Relaxed crystal structures

Li4Sr3Sb4 (Immm), relaxed in PBE:
{"group": "Immm", "cell": {"a": 4.827, "b": 7.545, "c": 15.879}, "sites": [["Li", "8l", 0, 0.3076, 0.3247], ["Sr", "2a", 0, 0, 0], ["Sr", "4j", 0.5, 0, 0.3699], ["Sb", "4h", 0, 0.1921, 0.5], ["Sb", "4i", 0, 0, 0.2142]]}

LiZnSb (P63mc), relaxed in PBE:
{"group": "P6_3mc", "cell": {"a": 4.459, "c": 7.226}, "sites": [["Zn", "2b", "1/3", "2/3", 0], ["Sb", "2b", "1/3", "2/3", 0.3823], ["Li", "2a", 0, 0, 0.1633]]}

LiZnSb (F-43m), relaxed in PBE:
{"group": "F-43m", "cell": {"a": 6.307}, "sites": [["Sb", "4a", 0, 0, 0], ["Li", "4b", 0.5, 0.5, 0.5], ["Zn", "4c", 0.25, 0.25, 0.25]]}

LiScIrSb (F-43m), relaxed in PBE:
{"group": "F-43m", "cell": {"a": 6.452}, "sites": [["Sb", "4a", 0, 0, 0], ["Sc", "4b", 0.5, 0.5, 0.5], ["Ir", "4c", 0.25, 0.25, 0.25], ["Li", "4d", 0.75, 0.75, 0.75]]}

LiLuIrSb (F-43m), relaxed in PBE:
{"group": "F-43m", "cell": {"a": 6.587}, "sites": [["Sb", "4a", 0, 0, 0], ["Lu", "4b", 0.5, 0.5, 0.5], ["Ir", "4c", 0.25, 0.25, 0.25], ["Li", "4d", 0.75, 0.75, 0.75]]}

LiZnSb (P63mc), relaxed in PBE:
{"group": "P6_3mc", "cell": {"a": 4.459, "c": 14.522}, "sites": [["Zn", "2a", 0, 0, 0], ["Sb", "2a", 0, 0, 0.1891], ["Zn", "2b", "1/3", "2/3", 0.2511], ["Sb", "2b", "1/3", "2/3", 0.4401], ["Li", "2b", "1/3", "2/3", 0.0657], ["Li", "2b", "1/3", "2/3", 0.8245]]}

LiBaInSb2 (P2/m), relaxed in PBE:
{"group": "P2/m", "cell": {"a": 8.367, "b": 4.798, "c": 8.126, "beta": 91.15}, "sites": [["Ba", "1a", 0, 0, 0], ["Ba", "1e", 0.5, 0.5, 0], ["Sb", "2m", 0.3365, 0, 0.2712], ["Sb", "2n", 0.8467, 0.5, 0.2629], ["In", "2m", 0.3265, 0, 0.6297], ["Li", "2n", 0.8223, 0.5, 0.6191]]}

LiBaAlSb2 (P2/m), relaxed in PBE:
{"group": "P2/m", "cell": {"a": 8.193, "b": 4.608, "c": 8.058, "beta": 90.49}, "sites": [["Ba", "1a", 0, 0, 0], ["Ba", "1e", 0.5, 0.5, 0], ["Sb", "2m", 0.3435, 0, 0.2843], ["Sb", "2n", 0.8316, 0.5, 0.2718], ["Al", "2m", 0.3344, 0, 0.623], ["Li", "2n", 0.829, 0.5, 0.6191]]}

LiSrAlSb2 (P2/m), relaxed in PBE:
{"group": "P2/m", "cell": {"a": 8.042, "b": 4.543, "c": 7.754, "beta": 90.51}, "sites": [["Sr", "1a", 0, 0, 0], ["Sr", "1e", 0.5, 0.5, 0], ["Sb", "2m", 0.3416, 0, 0.2733], ["Sb", "2n", 0.8322, 0.5, 0.2618], ["Al", "2m", 0.3343, 0, 0.6252], ["Li", "2n", 0.8301, 0.5, 0.6226]]}
